Relaxed structures from a DFT study of anatase TiO2 with 4 Te for Ti in 8 formula units; one quasi-random cell, stress-free

They can include metastable forms, forms that only their symmetry keeps from distorting, and reference structures, such as a clean host or a free molecule. Many lattices were held, and may come from another functional. Learned potentials proposed many of the starting structures, and made any amorphous part.

A crystal, started in the anatase structure (16 O, 4 Te and 4 Ti atoms), relaxed in PBEsol with the lattice free:
24
Lattice="3.9504 3.65 -0.4239 3.9188 -3.6171 -0.1366 0.6989 0.3661 -11.5454" pbc="T T T"
Ti 4.414 0.862 -11.783
O 4.18 -1.078 -11.081
O 4.808 1.252 -9.97
O 4.423 -3.182 -9.777
Te 4.6 -1.322 -9.134
Ti 4.92 2.612 -8.781
O 2.914 -0.862 -8.406
O 3.188 2.329 -8.132
O 4.994 -2.753 -7.378
O 5.291 1.545 -7.052
Te 2.84 1.277 -6.532
O 6.199 -0.797 -5.744
Te 6.456 1.28 -5.595
O 2.182 -0.383 -4.654
O 5.125 0.965 -4.231
O 5.626 -1.861 -3.233
Te 1.682 -0.105 -2.709
Ti 5.474 -0.14 -2.701
O 7.241 0.517 -2.628
O 3.554 -0.129 -2.212
O 5.519 0.25 -0.857
O 1.623 0.453 -0.566
O 3.664 2.213 -0.634
Ti 3.696 -3.239 -0.343

A crystal, started in the anatase structure (16 O, 4 Te and 4 Ti atoms), relaxed in r2SCAN+rVV10 with the lattice free:
24
Lattice="3.9437 3.6455 -0.4325 3.9114 -3.6136 -0.1537 0.7356 0.3523 -11.5432" pbc="T T T"
Ti 4.412 0.874 -11.784
O 4.158 -1.079 -11.096
O 4.787 1.265 -9.981
O 4.425 -3.183 -9.785
Te 4.615 -1.326 -9.203
Ti 4.961 2.608 -8.769
O 2.959 -0.863 -8.487
O 3.26 2.34 -8.062
O 1.155 0.825 -7.229
O 5.422 1.509 -7.086
Te 2.871 1.269 -6.518
O 6.181 -0.831 -5.755
Te 6.471 1.22 -5.579
O 2.169 -0.417 -4.636
O 5.101 0.924 -4.274
O 5.619 -1.868 -3.258
Te 1.689 -0.103 -2.754
Ti 5.444 -0.149 -2.695
O 7.169 0.588 -2.628
O 3.517 -0.124 -2.229
O 5.486 0.165 -0.845
O 3.739 2.218 -0.725
O 1.622 0.526 -0.531
Ti 3.699 -3.231 -0.367

A crystal, started in the anatase structure (16 O, 4 Te and 4 Ti atoms), relaxed in LDA with the lattice free:
24
Lattice="3.8767 3.6027 -0.426 3.8519 -3.5785 -0.1504 0.723 0.35 -11.3569" pbc="T T T"
Ti 4.332 0.844 -11.618
O 4.125 -1.048 -10.902
O 4.77 1.229 -9.823
O 4.384 -3.13 -9.624
Te 4.595 -1.278 -8.961
Ti 4.866 2.578 -8.639
O 2.92 -0.793 -8.231
O 3.172 2.282 -7.964
O 4.933 -2.713 -7.232
O 5.282 1.424 -7.009
Te 2.867 1.186 -6.372
O 6.267 -0.828 -5.581
Te 6.416 1.233 -5.527
O 2.098 -0.39 -4.616
O 5.007 0.911 -4.246
O 5.47 -1.878 -3.223
Ti 5.339 -0.166 -2.722
Te 1.575 -0.148 -2.656
O 7.103 0.509 -2.659
O 3.467 -0.135 -2.206
O 5.423 0.268 -0.883
O 1.581 0.476 -0.592
O 3.596 2.211 -0.635
Ti 3.562 -3.172 -0.339
